Relaxed point defects in Sr2ZnWO6 (P21/c)

Each is one defect in a periodic cell, named by the atoms that it adds and removes. Nearby atoms may have rearranged, and its site needn't be the most stable one. Unless it was free, the lattice is the bulk crystal's, which may come from another functional.

O in place of one W atom (O49Sr16W7Zn8, charge -3, atomic moments summing to 0.9 μB), loosely relaxed in r2SCAN:
80
Lattice="0 -11.2128 0 5.6203 -5.6064 -7.9214 5.6327 -5.6064 7.9232" pbc="T T T"
O 5.469 -5.702 -6.149
Sr 5.747 -14.433 -5.865
O 5.374 -11.009 -5.856
Sr 5.677 -8.245 -5.765
O 6.728 -12.706 -4.27
O 7.236 -15.407 -4.128
W 5.609 -11.222 -3.955
O 7.156 -10.133 -4.023
O 7.05 -7.228 -4.035
O 4.047 -12.381 -3.868
Zn 8.462 -8.486 -3.914
O 5.066 -5.577 -3.933
O 4.283 -4.344 -3.899
O 4.136 -6.697 -3.792
O 4.432 -9.676 -3.693
Sr 8.18 -16.793 -2.296
Sr 5.723 -14.284 -2.242
O 5.81 -11.408 -2.054
Sr 5.637 -7.972 -2.108
Sr 2.927 -11.092 -1.957
O 2.556 -8.338 -1.958
Sr 2.901 -5.456 -1.976
O 2.621 -2.829 -1.978
Sr 8.332 -11.135 -1.893
O 8.141 -14.074 -1.828
O 8.093 -8.524 -1.804
O 5.871 -16.755 -1.745
O 9.639 -12.534 -0.291
O 4.393 -9.494 -0.304
O 9.957 -20.799 -0.233
O 9.602 -18.101 -0.246
O 9.935 -15.213 -0.153
O 4.399 -15.056 -0.205
O 3.911 -6.815 -0.172
O 3.907 -12.416 -0.087
W 8.46 -19.61 0.032
W 2.853 -13.999 -0.009
W 8.461 -14.026 0.034
Zn 5.614 -11.244 0.01
W 2.853 -8.392 -0.024
Zn 0.003 -5.582 0.005
Zn 5.629 -16.779 0.126
O 1.717 -9.927 0.099
O 1.712 -4.353 0.081
O 1.287 -1.702 0.092
O 1.261 -7.287 0.237
O 7.006 -12.758 0.266
O 7.267 -9.917 0.308
O 7.247 -15.431 0.42
O 6.979 -7.222 0.366
O 3.174 -8.348 1.84
O 8.839 -19.625 1.935
Sr 8.515 -16.93 1.946
O 3.066 -14.095 1.876
Sr 5.645 -8.637 1.923
Sr 5.619 -14.033 1.955
O 8.825 -13.892 1.954
Sr 8.608 -11.29 1.993
Sr 2.667 -5.736 1.959
O 5.246 -11.205 2.083
O 5.19 -5.493 2.082
Sr 2.457 -11.384 2.174
O 6.707 -7.127 3.649
O 7.097 -15.663 3.696
O 6.905 -12.68 3.712
O 7.143 -10.003 3.677
Zn 8.372 -14.106 3.92
Zn 2.886 -8.407 3.944
Zn 8.318 -8.327 3.912
W 5.66 -11.216 3.951
W 5.573 -5.609 3.954
O 4.281 -12.482 4.244
O 4.537 -9.703 4.203
O 4.058 -6.775 4.212
O 4.437 -15.317 4.284
O 6 -16.907 5.823
O 6.017 -11.228 5.858
Sr 5.642 -13.83 6.003
Sr 5.652 -8.367 6.006
Zn 5.642 -5.637 7.795

O in place of one W atom (O49Sr16W7Zn8, charge -5, atomic moments summing to 0.9 μB), loosely relaxed in r2SCAN:
80
Lattice="0 -11.2128 0 5.6203 -5.6064 -7.9214 5.6327 -5.6064 7.9232" pbc="T T T"
O 4.995 -5.697 -6.318
O 5.42 -10.943 -5.885
Sr 5.636 -14.486 -5.737
Sr 5.535 -8.168 -5.533
O 5.945 -16.927 -5.26
O 6.744 -12.731 -4.298
O 7.279 -15.42 -4.08
O 4.024 -12.239 -3.959
W 5.627 -11.22 -3.969
O 7.23 -10.184 -4.021
O 4.154 -15.182 -3.915
Zn 8.477 -8.543 -3.891
O 7.09 -7.238 -3.931
O 3.903 -7.023 -3.787
O 4.546 -9.694 -3.619
Sr 5.67 -14.324 -2.31
Sr 8.063 -16.783 -2.202
Sr 3.19 -5.37 -2.216
O 5.805 -11.5 -2.056
Sr 5.523 -7.904 -2.114
O 8.074 -13.968 -1.896
Sr 8.314 -11.183 -1.868
Sr 3.037 -11.132 -1.908
O 8.034 -8.614 -1.853
O 5.705 -16.744 -1.819
O 2.57 -13.743 -1.84
O 2.365 -8.651 -1.817
O 9.571 -18.108 -0.361
O 9.732 -12.617 -0.414
O 9.943 -20.806 -0.307
O 9.897 -15.287 -0.287
O 4.384 -15.011 -0.193
O 4.371 -9.517 -0.243
O 3.787 -6.858 -0.247
W 8.493 -14.016 -0.034
Zn 5.632 -11.242 0.039
W 2.785 -8.438 0.037
W 8.444 -8.425 -0.019
Zn 0.027 -5.596 -0.007
O 1.729 -4.337 0.029
Zn 5.618 -16.772 0.067
W 2.82 -13.987 0.052
O 3.925 -12.39 0.073
O 6.917 -7.241 0.217
O 7.238 -15.449 0.25
O 7.067 -12.718 0.283
O 1.195 -7.352 0.322
O 1.689 -10.005 0.384
O 7.27 -9.937 0.352
O 1.274 -1.683 0.361
O 8.773 -19.459 1.823
Sr 8.544 -16.878 1.842
O 8.769 -14.019 1.842
Sr 5.656 -14.081 1.891
Sr 5.685 -8.608 1.923
O 3.232 -8.312 1.902
Sr 2.668 -5.731 1.923
O 3.111 -14.163 1.955
O 5.218 -5.529 2.049
O 5.302 -11.139 2.145
Sr 2.719 -11.404 2.24
Sr 8.398 -11.344 2.304
O 7.15 -15.645 3.611
O 6.776 -7.11 3.62
O 6.714 -12.738 3.721
O 7.02 -9.933 3.803
Zn 8.414 -19.506 3.912
W 5.645 -16.816 3.935
Zn 8.346 -14.08 4.038
Zn 2.886 -8.365 3.961
W 5.601 -11.204 4.057
O 4.13 -6.747 4.231
O 4.535 -15.297 4.267
O 4.159 -12.407 4.32
O 4.444 -9.714 4.308
O 6.126 -16.912 5.799
O 6.087 -11.278 5.899
Sr 5.588 -13.8 6.011
Sr 5.7 -8.377 6.007
Zn 5.753 -16.837 7.732

Sr in place of one O atom (O47Sr17W8Zn8, charge +2), loosely relaxed in r2SCAN:
80
Lattice="0 -11.2128 0 5.6203 -5.6064 -7.9214 5.6327 -5.6064 7.9232" pbc="T T T"
O 5.589 -11.548 -6.121
Sr 5.502 -8.277 -5.886
O 5.338 -5.614 -5.774
Sr 5.503 -14.264 -5.482
O 6.923 -9.872 -4.343
O 7.035 -12.609 -4.198
W 5.681 -11.269 -4.071
O 4.268 -9.958 -4.091
O 6.898 -7.059 -4.099
O 7.035 -15.588 -4.036
Zn 8.384 -8.438 -4.031
Zn 8.467 -14.045 -3.879
O 4.315 -12.621 -3.917
W 5.619 -5.682 -3.852
Zn 2.816 -2.845 -3.898
Zn 2.77 -8.42 -3.806
O 4.316 -15.479 -3.673
O 4.234 -6.991 -3.715
O 5.925 -11.244 -2.231
Sr 2.781 -11.171 -2.073
Sr 5.747 -8.447 -2.076
O 5.873 -16.9 -1.993
Sr 8.472 -11.194 -2.041
O 8.32 -8.583 -1.955
Sr 2.833 -5.625 -1.96
Sr 8.443 -16.681 -1.924
Sr 5.588 -13.917 -1.928
O 8.11 -13.897 -1.86
O 2.607 -2.713 -1.889
O 2.314 -8.303 -1.784
O 4.26 -9.805 -0.769
O 9.903 -14.995 -0.17
O 4.042 -12.495 -0.167
Sr 0.49 -7.599 -0.162
O 10.126 -20.606 -0.146
O 9.407 -18.025 -0.1
O 4.335 -15.186 -0.14
O 9.56 -12.371 -0.112
O 4.045 -6.916 -0.095
Zn 5.69 -16.837 0.001
Zn 11.217 -16.262 0.008
W 2.854 -13.957 0
W 8.355 -13.856 0.037
Zn 0.061 -11.084 0.048
Zn 5.594 -11.13 -0.034
W 8.43 -8.427 -0.027
O 7.29 -9.988 0.083
O 6.873 -7.348 0.058
O 1.732 -4.334 0.113
O 7.255 -15.453 0.189
O 6.838 -12.741 0.205
W 3.189 -8.522 0.21
O 1.296 -1.593 0.178
O 1.67 -9.783 0.461
O 8.583 -19.753 1.899
Sr 5.641 -14.116 1.903
O 3.065 -13.918 1.884
O 8.587 -13.876 1.922
Sr 8.502 -16.826 1.983
Sr 8.38 -11.242 2.05
O 3.254 -8.371 2.048
O 5.494 -5.766 2.009
Sr 2.882 -5.609 1.997
Sr 2.753 -11.337 2.09
O 5.318 -10.986 2.148
Sr 5.836 -8.462 2.065
O 6.944 -15.481 3.722
O 7.035 -18.192 3.829
O 6.83 -12.609 3.756
W 5.654 -5.7 3.886
O 4.217 -4.358 3.865
W 5.586 -11.185 4.012
O 7.026 -9.938 3.983
O 4.148 -12.458 4.107
O 4.335 -6.995 4.186
O 4.362 -9.803 4.433
Sr 5.473 -14.184 5.29
O 5.824 -16.734 5.821
O 5.857 -11.457 6.031
Sr 5.667 -8.209 5.987

Sr in place of one O atom (O47Sr17W8Zn8, charge +4), loosely relaxed in r2SCAN:
80
Lattice="0 -11.2128 0 5.6203 -5.6064 -7.9214 5.6327 -5.6064 7.9232" pbc="T T T"
Zn 5.634 -11.216 -7.892
Sr 4.921 -5.983 -6.549
Sr 5.79 -13.793 -5.976
Sr 5.761 -8.812 -5.922
O 5.676 -11.246 -5.834
O 6.416 -6.854 -4.567
O 6.627 -15.537 -4.393
O 7.062 -12.574 -3.971
O 7.086 -9.88 -3.963
Zn 2.825 -2.841 -3.981
Zn 8.476 -13.934 -3.894
O 4.33 -12.547 -3.922
W 5.714 -11.246 -3.907
O 4.418 -9.806 -3.887
O 3.974 -6.621 -3.812
W 5.522 -5.551 -3.55
O 4.268 -15.386 -3.332
Sr 3.087 -11.189 -2.122
Sr 8.539 -11.162 -2.063
O 5.761 -11.257 -2.015
O 6.147 -17.044 -1.886
O 2.446 -8.687 -1.892
Sr 5.781 -8.534 -1.892
Sr 2.577 -5.49 -1.911
O 2.536 -2.578 -1.868
O 8.081 -14.253 -1.85
Sr 5.597 -13.845 -1.842
O 8.351 -8.387 -1.829
Sr 8.591 -16.838 -1.703
Zn 0.575 -10.689 -0.718
O 9.633 -12.679 -0.476
O 10.055 -21.078 -0.369
O 4.165 -6.999 -0.396
O 4.157 -15.223 -0.187
O 4.278 -9.635 -0.14
W 8.391 -14.019 0.026
W 2.743 -13.921 0.004
O 3.993 -12.505 -0.041
Zn 5.567 -11.21 0.043
W 2.894 -8.337 -0.048
O 1.491 -7.033 -0.032
O 1.468 -4.153 0.043
O 9.848 -18.365 0.096
Zn 5.584 -16.749 0.057
O 9.779 -15.367 0.059
O 7.234 -9.95 0.063
W 8.546 -8.567 0.089
O 6.912 -12.819 0.227
O 1.247 -1.455 0.33
O 7.143 -15.459 0.36
O 7.227 -7.299 0.401
O 1.56 -9.756 0.509
O 3.046 -8.176 1.849
O 2.938 -14.08 1.935
O 8.88 -13.608 1.879
O 8.973 -9.053 1.912
Sr 2.794 -5.587 1.939
Sr 8.582 -16.856 1.95
Sr 5.527 -14.105 1.992
Sr 5.55 -8.43 2.002
O 5.26 -5.677 1.975
Sr 2.779 -11.261 2.078
Sr 7.773 -11.305 2.148
O 5.353 -11.126 2.106
O 7.083 -18.243 3.424
O 7.106 -15.535 3.537
W 5.775 -16.885 3.792
Zn 8.442 -14 3.94
O 6.683 -12.628 3.91
W 5.412 -11.166 4.032
O 6.837 -9.875 3.981
Zn 2.937 -2.925 3.987
O 4.006 -12.475 4.113
O 4.067 -9.857 4.081
O 4.4 -6.979 4.146
O 4.499 -15.474 4.179
O 6.275 -17.112 5.621
Sr 5.544 -13.796 5.869
O 5.569 -11.196 5.926
Sr 5.612 -8.355 5.998

Sr in place of one O atom (O47Sr17W8Zn8, charge +3, atomic moments summing to 0.8 μB), loosely relaxed in r2SCAN:
80
Lattice="0 -11.2128 0 5.6203 -5.6064 -7.9214 5.6327 -5.6064 7.9232" pbc="T T T"
Zn 5.629 -16.709 -7.884
O 5.573 -11.508 -6.15
Sr 5.524 -8.265 -5.897
O 5.345 -5.628 -5.756
Sr 5.449 -14.297 -5.47
O 7.052 -12.61 -4.272
O 6.929 -9.862 -4.345
W 5.694 -11.276 -4.085
O 4.277 -9.962 -4.058
O 6.915 -7.049 -4.073
O 7.001 -15.574 -3.999
O 4.332 -12.628 -3.931
Zn 2.772 -8.416 -3.885
Zn 2.817 -2.847 -3.9
W 5.608 -5.707 -3.832
O 4.233 -7.021 -3.693
O 4.296 -4.287 -3.679
O 5.938 -11.263 -2.241
Sr 2.822 -11.206 -2.119
Sr 8.488 -11.214 -2.055
Sr 5.786 -8.5 -2.142
O 5.825 -16.922 -1.968
O 8.318 -8.607 -1.957
Sr 2.81 -5.569 -1.982
Sr 8.437 -16.677 -1.934
Sr 5.609 -13.942 -1.931
O 8.136 -13.866 -1.883
O 2.626 -2.704 -1.886
O 2.311 -8.355 -1.728
O 4.312 -9.78 -0.64
O 9.91 -14.98 -0.203
O 4.052 -12.445 -0.182
O 10.114 -20.596 -0.138
O 9.333 -18.03 -0.099
O 4.357 -15.149 -0.117
O 9.56 -12.365 -0.099
Sr 0.383 -7.513 -0.111
Zn 5.662 -16.852 0.004
W 2.879 -13.917 0.004
W 8.363 -13.869 0.015
Zn 5.645 -11.185 0.006
W 8.391 -8.446 -0.033
O 6.786 -7.423 0.034
O 3.805 -6.842 -0.036
Zn 0.014 -4.964 -0.007
O 7.276 -15.466 0.149
O 7.296 -10.03 0.077
W 3.135 -8.558 0.116
O 1.769 -4.297 0.138
O 6.84 -12.776 0.207
O 1.321 -1.548 0.173
O 1.586 -9.683 0.491
Sr 5.656 -14.116 1.915
O 3.083 -13.87 1.891
O 8.599 -13.895 1.915
O 8.545 -8.549 1.894
Sr 8.511 -16.812 1.974
O 3.322 -8.504 1.973
O 5.526 -5.751 1.991
Sr 2.918 -5.551 2.023
Sr 2.749 -11.294 2.102
Sr 8.383 -11.259 2.053
Sr 5.842 -8.475 2.114
O 5.35 -11.025 2.16
O 6.965 -15.475 3.747
O 7.063 -18.183 3.828
O 6.859 -12.608 3.805
W 5.67 -5.702 3.877
O 4.243 -4.348 3.863
Zn 2.787 -2.823 3.891
W 5.586 -11.196 4.028
O 7.01 -9.924 4.008
Zn 2.852 -8.444 3.994
O 4.171 -12.478 4.138
O 4.345 -7.005 4.124
O 4.353 -9.816 4.414
Sr 5.505 -14.204 5.345
O 5.826 -16.749 5.814
Sr 5.675 -8.198 5.957
O 5.861 -11.453 6.06

Sr in place of one W atom (O48Sr17W7Zn8, charge -4), loosely relaxed in r2SCAN:
80
Lattice="0 -11.2128 0 5.6203 -5.6064 -7.9214 5.6327 -5.6064 7.9232" pbc="T T T"
O 5.195 -5.582 -6.197
Sr 5.683 -14.347 -5.866
O 5.363 -11.09 -5.877
Sr 5.624 -8.433 -5.894
O 7.464 -15.495 -4.28
O 6.997 -7.4 -4.263
O 6.719 -12.76 -4.205
O 7.225 -10.19 -4.105
W 5.622 -11.214 -3.962
Sr 5.62 -5.604 -3.96
O 4.02 -12.239 -3.812
O 4.243 -15.027 -3.653
O 4.525 -9.67 -3.715
O 3.786 -6.937 -3.645
Sr 8.37 -16.644 -2.08
Sr 5.554 -8.079 -2.053
Sr 2.936 -5.358 -2.098
Sr 5.615 -14 -2.028
O 5.886 -11.343 -2.045
O 8.08 -14.07 -1.876
Sr 2.906 -11.096 -1.916
Sr 8.387 -11.091 -1.935
O 2.387 -8.619 -1.851
O 8.032 -8.497 -1.853
O 2.427 -2.711 -1.867
O 6.046 -16.844 -1.726
O 9.934 -20.763 -0.363
O 9.641 -12.583 -0.365
O 9.584 -18.088 -0.307
O 4.275 -15.202 -0.266
O 3.879 -6.86 -0.318
O 9.898 -15.261 -0.25
O 4.027 -12.525 -0.178
O 4.387 -9.528 -0.248
W 8.439 -19.62 0.005
W 8.441 -14.022 0
Zn 5.633 -11.2 0.019
W 2.815 -8.413 -0.002
W 2.812 -2.803 0.003
Zn 5.61 -5.63 0.088
O 6.984 -12.775 0.25
O 1.242 -7.297 0.249
O 1.601 -4.298 0.176
O 1.744 -9.96 0.321
O 7.3 -9.949 0.305
O 1.346 -1.62 0.269
O 7.232 -15.45 0.368
O 6.942 -7.268 0.365
O 8.847 -19.535 1.86
Sr 8.497 -16.945 1.93
O 3.195 -14.11 1.872
Sr 5.648 -14.125 1.919
O 8.793 -13.965 1.877
O 3.237 -8.204 1.85
Sr 2.719 -5.723 1.921
Sr 5.661 -8.626 1.961
Sr 2.695 -11.469 2.09
Sr 8.506 -11.388 2.092
O 5.229 -11.171 2.069
O 5.232 -5.536 2.082
O 7.137 -15.666 3.681
O 6.692 -12.773 3.684
O 7.116 -10.046 3.663
O 6.768 -7.119 3.673
Zn 8.399 -19.537 3.929
Zn 2.878 -8.358 3.936
Zn 8.379 -14.07 3.989
W 5.63 -11.215 3.962
W 5.627 -5.606 3.962
Zn 2.857 -2.889 3.994
O 4.565 -9.657 4.238
O 4.122 -6.765 4.242
O 4.488 -15.308 4.255
O 4.138 -12.379 4.261
O 6.025 -16.893 5.843
O 6.031 -11.255 5.853
Sr 5.601 -13.8 5.956
Sr 5.605 -8.304 6.008
Zn 5.648 -16.799 7.835
Zn 5.626 -11.23 7.904

Sr in place of one W atom (O48Sr17W7Zn8, charge -3, atomic moments summing to 0.9 μB), relaxed in r2SCAN:
80
Lattice="0 -11.2128 0 5.6203 -5.6064 -7.9214 5.6327 -5.6064 7.9232" pbc="T T T"
O 5.198 -5.586 -6.182
Sr 5.683 -14.307 -5.879
O 5.371 -11.098 -5.875
Sr 5.615 -8.445 -5.917
O 7.446 -15.494 -4.278
O 6.985 -7.393 -4.263
O 6.736 -12.751 -4.192
O 7.21 -10.162 -4.103
W 5.623 -11.215 -3.96
Sr 5.622 -5.607 -3.961
O 4.035 -12.266 -3.817
O 4.258 -15.035 -3.656
O 4.509 -9.679 -3.73
O 3.8 -6.935 -3.646
Sr 8.402 -16.65 -2.068
Sr 2.906 -5.377 -2.07
Sr 5.631 -13.983 -2.004
O 5.874 -11.33 -2.045
Sr 5.561 -8.12 -2.042
O 8.102 -14.061 -1.879
Sr 2.898 -11.107 -1.921
Sr 8.388 -11.102 -1.935
O 2.41 -8.601 -1.859
O 8.056 -8.489 -1.863
O 2.457 -2.714 -1.876
O 6.045 -16.841 -1.739
O 9.936 -20.777 -0.334
O 9.592 -18.098 -0.289
O 4.278 -15.208 -0.256
O 9.654 -12.582 -0.332
O 3.908 -6.873 -0.307
O 9.894 -15.26 -0.236
O 4.028 -12.53 -0.161
O 4.37 -9.541 -0.234
W 8.438 -14.018 0
Zn 5.631 -11.197 0.018
W 2.813 -8.411 0
W 8.439 -8.41 0.002
W 2.812 -2.804 0.002
Zn 5.614 -5.629 0.087
O 6.984 -12.775 0.24
O 1.256 -7.281 0.235
O 1.597 -4.292 0.161
O 7.222 -15.453 0.335
O 1.717 -9.948 0.308
O 7.287 -9.937 0.29
O 6.941 -7.257 0.336
O 1.345 -1.614 0.257
O 8.822 -19.544 1.867
Sr 8.491 -16.934 1.936
O 3.168 -14.108 1.879
Sr 5.643 -14.12 1.927
O 8.774 -13.975 1.88
O 3.216 -8.221 1.858
Sr 2.726 -5.714 1.923
Sr 5.658 -8.609 1.966
Sr 2.719 -11.447 2.067
Sr 8.474 -11.384 2.073
O 5.255 -11.17 2.069
O 5.245 -5.545 2.076
O 7.135 -15.662 3.688
O 6.708 -12.765 3.694
O 7.123 -10.045 3.688
O 6.776 -7.12 3.685
Zn 8.401 -19.541 3.93
Zn 2.878 -8.357 3.934
Zn 8.379 -14.071 3.99
W 5.629 -11.215 3.962
W 5.628 -5.607 3.962
Zn 2.857 -2.886 3.993
O 4.481 -15.309 4.24
O 4.134 -12.382 4.236
O 4.55 -9.664 4.229
O 4.123 -6.768 4.236
O 6.012 -16.884 5.849
O 6.003 -11.257 5.855
Sr 5.602 -13.818 5.956
Sr 5.613 -8.309 5.998
Zn 5.643 -16.8 7.837
Zn 5.626 -11.232 7.906

Zn in place of one O atom (O47Sr16W8Zn9, charge +2), loosely relaxed in r2SCAN:
80
Lattice="0 -11.2128 0 5.6203 -5.6064 -7.9214 5.6327 -5.6064 7.9232" pbc="T T T"
O 5.528 -11.245 -5.967
Sr 5.591 -8.431 -5.961
Sr 5.56 -14.059 -5.924
O 5.198 -5.645 -5.866
O 6.971 -15.523 -4.241
O 7.074 -9.895 -4.188
O 7.036 -12.558 -4.113
W 5.707 -11.205 -4.073
O 6.886 -7.001 -4.14
O 4.329 -12.564 -4.009
O 4.37 -9.817 -4.012
Zn 2.838 -8.402 -3.987
W 5.593 -5.602 -3.972
O 4.312 -15.398 -3.772
O 4.188 -6.897 -3.703
Sr 2.998 -11.256 -2.42
O 5.742 -11.193 -2.155
O 5.857 -16.78 -2.067
Sr 5.605 -13.95 -2.063
Sr 8.339 -11.132 -2.067
Sr 5.62 -8.365 -2.079
Sr 2.863 -5.386 -2.01
Sr 8.413 -16.79 -1.934
O 8.079 -14.215 -1.926
O 8.144 -8.447 -1.922
O 2.651 -2.689 -1.88
O 2.697 -8.638 -1.841
O 9.49 -12.567 -0.406
O 9.966 -20.76 -0.191
O 9.593 -18.141 -0.151
O 3.932 -6.724 -0.183
O 9.861 -15.217 -0.127
O 4.336 -15.05 -0.136
O 3.802 -12.232 -0.124
Zn 5.639 -16.793 0.008
Zn 11.228 -16.816 -0.018
W 8.332 -14.052 -0.036
W 2.844 -13.893 0.034
Zn 5.586 -11.188 -0.004
Zn 1.765 -10.746 -0.022
O 4.501 -9.438 -0.047
W 8.386 -8.422 -0.026
W 2.972 -8.321 0.013
O 6.812 -12.874 0.063
Zn 10.766 -11.283 0.055
O 7.293 -9.984 0.104
O 1.296 -7.434 0.126
O 6.896 -7.242 0.144
O 1.611 -4.146 0.178
O 1.234 -1.493 0.213
O 7.195 -15.548 0.272
O 8.629 -13.833 1.846
O 8.58 -19.654 1.88
Sr 8.481 -16.901 1.937
O 3.127 -13.888 1.927
O 3.1 -8.369 1.911
Sr 5.695 -14.093 2.033
Sr 8.283 -11.276 2.042
Sr 2.828 -5.589 1.967
O 5.518 -11.25 2.149
Sr 5.704 -8.47 2.079
O 5.351 -5.646 2.112
Sr 3.011 -11.299 2.345
O 7.085 -15.54 3.729
O 6.991 -6.985 3.833
Zn 8.455 -19.631 3.93
O 6.926 -12.661 3.926
O 7.059 -9.92 3.896
W 5.653 -16.813 3.998
Zn 2.852 -14.012 3.986
Zn 2.845 -8.418 3.981
W 5.684 -11.23 4.075
O 4.377 -15.417 4.184
O 4.235 -12.488 4.249
O 4.343 -9.847 4.156
O 4.313 -6.917 4.288
O 6.05 -16.723 5.935
Sr 5.698 -13.986 5.956
O 5.938 -11.193 5.959
Sr 5.651 -8.336 6.008

Zn in place of one O atom (O47Sr16W8Zn9, charge +4), loosely relaxed in r2SCAN:
80
Lattice="0 -11.2128 0 5.6203 -5.6064 -7.9214 5.6327 -5.6064 7.9232" pbc="T T T"
Zn 5.285 -6.064 -7.373
Sr 5.617 -14.049 -5.864
O 5.601 -11.169 -5.884
Sr 5.727 -8.577 -5.831
O 5.129 -5.578 -5.61
O 7.083 -12.591 -4.191
O 6.814 -7.042 -4.074
O 6.905 -15.545 -4.006
O 4.368 -12.604 -3.964
W 5.734 -11.255 -3.983
O 7.116 -9.919 -4.003
Zn 8.406 -14.006 -3.877
O 4.407 -9.853 -3.851
W 5.527 -5.633 -3.744
O 4.243 -4.242 -3.516
O 4.127 -6.966 -3.4
Sr 3.115 -11.317 -2.151
O 5.837 -11.354 -2.084
Sr 8.511 -11.153 -2.095
Sr 8.462 -16.69 -1.961
Sr 5.655 -13.983 -1.958
Sr 5.822 -8.424 -2.044
O 8.443 -19.584 -1.886
O 5.956 -16.894 -1.897
O 8.187 -14.098 -1.873
Sr 2.687 -5.373 -1.941
O 2.542 -2.6 -1.868
O 1.993 -9.163 -1.524
O 9.635 -12.566 -0.429
O 4.296 -9.546 -0.33
O 10.318 -20.878 -0.162
O 4.192 -15.179 -0.219
W 2.875 -8.326 -0.063
O 4.03 -6.923 -0.123
W 8.461 -19.603 0.037
O 9.72 -18.169 -0.041
Zn 5.649 -16.721 0.016
O 9.85 -15.26 -0.043
W 8.407 -14.007 0.037
W 2.819 -13.905 0.004
O 4.049 -12.474 -0.037
Zn 5.684 -11.197 -0.033
O 7.406 -9.968 -0.043
O 1.411 -7.118 -0.047
Zn 0.009 -5.522 0.009
O 1.492 -4.081 0.107
O 6.948 -12.807 0.212
O 7.027 -7.279 0.231
O 7.217 -15.452 0.277
O 1.392 -12.531 0.364
O 2.596 -8.842 1.642
O 8.774 -19.886 1.857
Sr 8.618 -16.786 1.949
O 3.025 -14.071 1.94
O 8.823 -13.75 1.892
O 5.314 -5.451 1.944
Sr 5.604 -14.002 2.013
Sr 8.257 -11.216 2.044
O 5.507 -11.048 2.009
Sr 5.582 -8.403 2.018
Sr 2.795 -5.485 1.957
Sr 2.783 -11.353 2.18
O 7.073 -18.163 3.367
O 7.139 -15.493 3.629
W 5.759 -16.82 3.77
Zn 8.451 -19.583 3.933
Zn 8.473 -13.982 3.864
O 6.865 -12.529 3.909
W 5.598 -11.07 3.9
O 6.984 -9.792 3.865
O 4.341 -6.931 3.888
Zn 2.862 -13.998 3.979
O 4.179 -12.403 4.006
O 4.234 -9.743 3.971
O 4.549 -15.433 4.297
O 6.228 -17.266 5.607
O 5.673 -11.05 5.838
Sr 5.406 -13.506 5.859
Sr 5.563 -8.383 5.967
Zn 6.138 -15.912 6.803

Zn in place of one O atom (O47Sr16W8Zn9, charge +3, atomic moments summing to 0.6 μB), loosely relaxed in r2SCAN:
80
Lattice="0 -11.2128 0 5.6203 -5.6064 -7.9214 5.6327 -5.6064 7.9232" pbc="T T T"
Zn 5.382 -6.038 -7.466
Sr 5.642 -14.051 -5.852
O 5.516 -11.195 -5.864
Sr 5.652 -8.622 -5.854
O 5.134 -5.515 -5.692
O 7.055 -12.602 -4.183
O 6.795 -7.053 -4.181
O 6.963 -15.563 -4.082
Zn 2.846 -14.015 -3.974
W 5.706 -11.26 -3.96
O 7.075 -9.926 -4.022
Zn 8.421 -14.003 -3.883
O 4.346 -12.616 -3.91
O 4.373 -9.87 -3.808
W 5.556 -5.634 -3.811
O 4.29 -15.442 -3.55
O 4.144 -6.941 -3.506
O 5.845 -11.362 -2.067
Sr 3.043 -11.327 -2.148
Sr 8.541 -11.111 -2.057
O 5.98 -16.898 -1.961
Sr 8.483 -16.69 -1.973
Sr 5.656 -13.985 -1.95
Sr 5.788 -8.41 -2.037
Sr 2.702 -5.408 -1.998
O 8.354 -19.528 -1.939
O 8.169 -14.1 -1.858
O 2.528 -2.68 -1.859
O 2.132 -8.868 -1.756
Zn 0.826 -10.02 -0.751
O 4.234 -9.625 -0.368
O 10.192 -20.772 -0.317
O 9.573 -12.521 -0.325
O 4.03 -6.909 -0.28
O 4.267 -15.218 -0.21
O 9.674 -18.107 -0.107
O 9.903 -15.21 -0.076
O 3.994 -12.51 -0.051
W 2.913 -8.312 -0.056
W 8.495 -19.612 0.001
Zn 5.688 -16.773 0.019
W 2.822 -14.004 0.023
Zn 5.656 -11.212 -0.028
O 7.384 -9.946 -0.038
Zn 0.009 -5.573 -0.001
W 8.404 -14.023 0.05
O 1.35 -7.252 0.11
O 1.597 -4.281 0.12
O 6.918 -12.832 0.227
O 7.017 -7.276 0.216
O 7.235 -15.494 0.282
O 1.306 -1.593 0.363
O 2.926 -8.648 1.755
O 8.769 -19.807 1.851
O 3.052 -14.121 1.932
O 8.768 -13.835 1.918
Sr 8.55 -16.859 1.975
Sr 5.603 -14.056 1.992
Sr 8.279 -11.251 2.001
O 5.454 -11 1.995
O 5.34 -5.639 2
Sr 2.813 -5.545 2.022
Sr 2.794 -11.299 2.068
Sr 5.632 -8.358 2.062
O 7.053 -18.169 3.634
O 7.085 -15.496 3.616
O 6.829 -12.559 3.823
O 7.037 -9.842 3.821
W 5.722 -16.789 3.886
Zn 2.799 -13.965 3.933
Zn 8.429 -14 3.947
W 5.6 -11.068 3.889
O 4.137 -12.353 3.967
O 4.444 -15.396 4.139
O 4.309 -9.696 4.065
O 4.333 -6.907 4.095
Sr 5.352 -13.587 5.737
O 6.08 -16.925 5.791
O 5.738 -11.114 5.823
Sr 5.59 -8.308 5.981
